Relaxed point defects in TaTiMo4 (P4/mmm)

Each is one defect in a periodic cell, named by the atoms that it adds and removes. Nearby atoms may have rearranged, and its site needn't be the most stable one. Unless it was free, the lattice is the bulk crystal's, which may come from another functional.

One Ti vacancy (Mo36Ta9Ti8), relaxed in r2SCAN:
53
Lattice="9.4768 0 0 0 9.4768 0 0 0 9.6213" pbc="T T T"
Ta 6.318 0.003 0
Ta 3.161 3.161 0
Ta 6.318 3.156 0
Ta 9.474 3.161 0
Ta 0.003 6.318 0
Ta 3.156 6.318 0
Ta 6.318 6.318 0
Ta 3.161 9.474 0
Ta 9.474 9.474 0
Mo 1.579 1.579 1.674
Mo 4.727 1.579 1.68
Mo 7.909 1.579 1.68
Mo 1.579 4.727 1.68
Mo 4.738 4.738 1.673
Mo 7.898 4.738 1.673
Mo 1.579 7.909 1.68
Mo 4.738 7.898 1.673
Mo 7.898 7.898 1.673
Mo 0.027 0.027 3.191
Mo 3.132 0.027 3.191
Mo 0.027 3.132 3.191
Mo 3.132 3.132 3.191
Mo 6.318 3.16 3.164
Mo 3.16 6.318 3.164
Mo 6.318 6.318 3.16
Mo 9.476 6.318 3.164
Mo 6.318 9.476 3.164
Ti 4.773 1.579 4.811
Ti 7.863 1.579 4.811
Ti 4.721 4.721 4.811
Ti 7.915 4.721 4.811
Ti 1.579 4.773 4.811
Ti 1.579 7.863 4.811
Ti 4.721 7.915 4.811
Ti 7.915 7.915 4.811
Mo 0.027 0.027 6.43
Mo 3.132 0.027 6.43
Mo 0.027 3.132 6.43
Mo 3.132 3.132 6.43
Mo 6.318 3.16 6.457
Mo 3.16 6.318 6.457
Mo 6.318 6.318 6.461
Mo 9.476 6.318 6.457
Mo 6.318 9.476 6.457
Mo 1.579 1.579 7.947
Mo 4.727 1.579 7.942
Mo 7.909 1.579 7.942
Mo 1.579 4.727 7.942
Mo 4.738 4.738 7.948
Mo 7.898 4.738 7.948
Mo 1.579 7.909 7.942
Mo 4.738 7.898 7.948
Mo 7.898 7.898 7.948

One Ta vacancy (Mo36Ta8Ti9), relaxed in r2SCAN:
53
Lattice="9.4768 0 0 0 9.4768 0 0 0 9.6213" pbc="T T T"
Ta 3.171 0.005 0.005
Ta 6.313 3.149 0.005
Ta 0.005 3.171 0.005
Ta 3.149 6.313 0.005
Mo 9.468 9.468 0.003
Mo 1.565 1.565 1.652
Mo 4.744 1.574 1.667
Mo 7.909 1.562 1.657
Mo 1.574 4.744 1.667
Mo 4.739 4.74 1.667
Mo 7.894 4.75 1.665
Mo 1.561 7.909 1.657
Mo 4.75 7.894 1.665
Mo 7.911 7.911 1.698
Mo 0.006 0.006 3.185
Mo 6.315 0.005 3.168
Mo 3.159 3.159 3.151
Mo 6.318 3.156 3.162
Mo 9.473 3.157 3.16
Mo 0.005 6.316 3.168
Mo 3.156 6.319 3.162
Mo 6.308 6.309 3.174
Mo 3.157 9.474 3.16
Ti 1.585 1.586 4.803
Ti 4.732 1.584 4.801
Ti 7.895 1.569 4.829
Ti 1.583 4.733 4.801
Ti 4.732 4.733 4.803
Ti 7.897 4.744 4.826
Ti 1.568 7.895 4.829
Ti 4.744 7.897 4.826
Ti 7.896 7.897 4.797
Mo 3.15 0.003 6.457
Mo 0.003 3.151 6.457
Mo 3.158 3.158 6.453
Mo 6.314 3.155 6.452
Mo 3.155 6.314 6.452
Mo 9.438 6.349 6.504
Mo 6.355 6.355 6.511
Mo 6.349 9.438 6.504
Mo 9.437 9.437 6.512
Mo 4.749 1.57 7.949
Mo 1.569 4.749 7.949
Mo 4.741 4.742 7.949
Mo 1.563 1.564 7.963
Mo 7.915 1.557 7.981
Mo 7.894 4.724 7.959
Mo 1.556 7.916 7.981
Mo 4.723 7.894 7.959
Ta 3.157 3.157 9.607
Ta 6.342 6.343 9.596
Ta 9.431 6.363 9.59
Ta 6.362 9.431 9.59

One Mo vacancy (Mo35Ta9Ti9), relaxed in r2SCAN:
53
Lattice="9.4768 0 0 0 9.4768 0 0 0 9.6213" pbc="T T T"
Ta 0 0 0.044
Ta 3.15 0 0.015
Ta 6.327 0 0.015
Ta 0 3.15 0.015
Ta 0 6.327 0.015
Mo 1.569 1.569 1.712
Mo 4.738 1.583 1.669
Mo 7.908 1.569 1.712
Mo 1.583 4.738 1.669
Mo 4.738 4.738 1.673
Mo 7.894 4.738 1.669
Mo 1.569 7.908 1.712
Mo 4.738 7.894 1.669
Mo 7.908 7.908 1.712
Mo 3.171 0 3.161
Mo 6.306 0 3.161
Mo 0 3.171 3.161
Mo 3.153 3.153 3.17
Mo 6.324 3.153 3.17
Mo 0 6.306 3.161
Mo 3.153 6.324 3.17
Mo 6.324 6.324 3.17
Ti 1.555 1.555 4.802
Ti 4.738 1.587 4.818
Ti 7.922 1.555 4.802
Ti 1.587 4.738 4.818
Ti 4.738 4.738 4.808
Ti 7.89 4.738 4.818
Ti 1.555 7.922 4.802
Ti 4.738 7.89 4.818
Ti 7.922 7.922 4.802
Mo 0 0 6.525
Mo 3.144 0 6.452
Mo 6.333 0 6.452
Mo 0 3.144 6.452
Mo 3.155 3.155 6.455
Mo 6.322 3.155 6.455
Mo 0 6.333 6.452
Mo 3.155 6.322 6.455
Mo 6.322 6.322 6.455
Mo 4.738 4.738 7.947
Mo 1.581 1.581 7.969
Mo 4.738 1.575 7.954
Mo 7.896 1.581 7.969
Mo 1.575 4.738 7.954
Mo 7.902 4.738 7.954
Mo 1.581 7.896 7.969
Mo 4.738 7.902 7.954
Mo 7.896 7.896 7.969
Ta 3.16 3.16 9.616
Ta 6.316 3.16 9.616
Ta 3.16 6.316 9.616
Ta 6.316 6.316 9.616
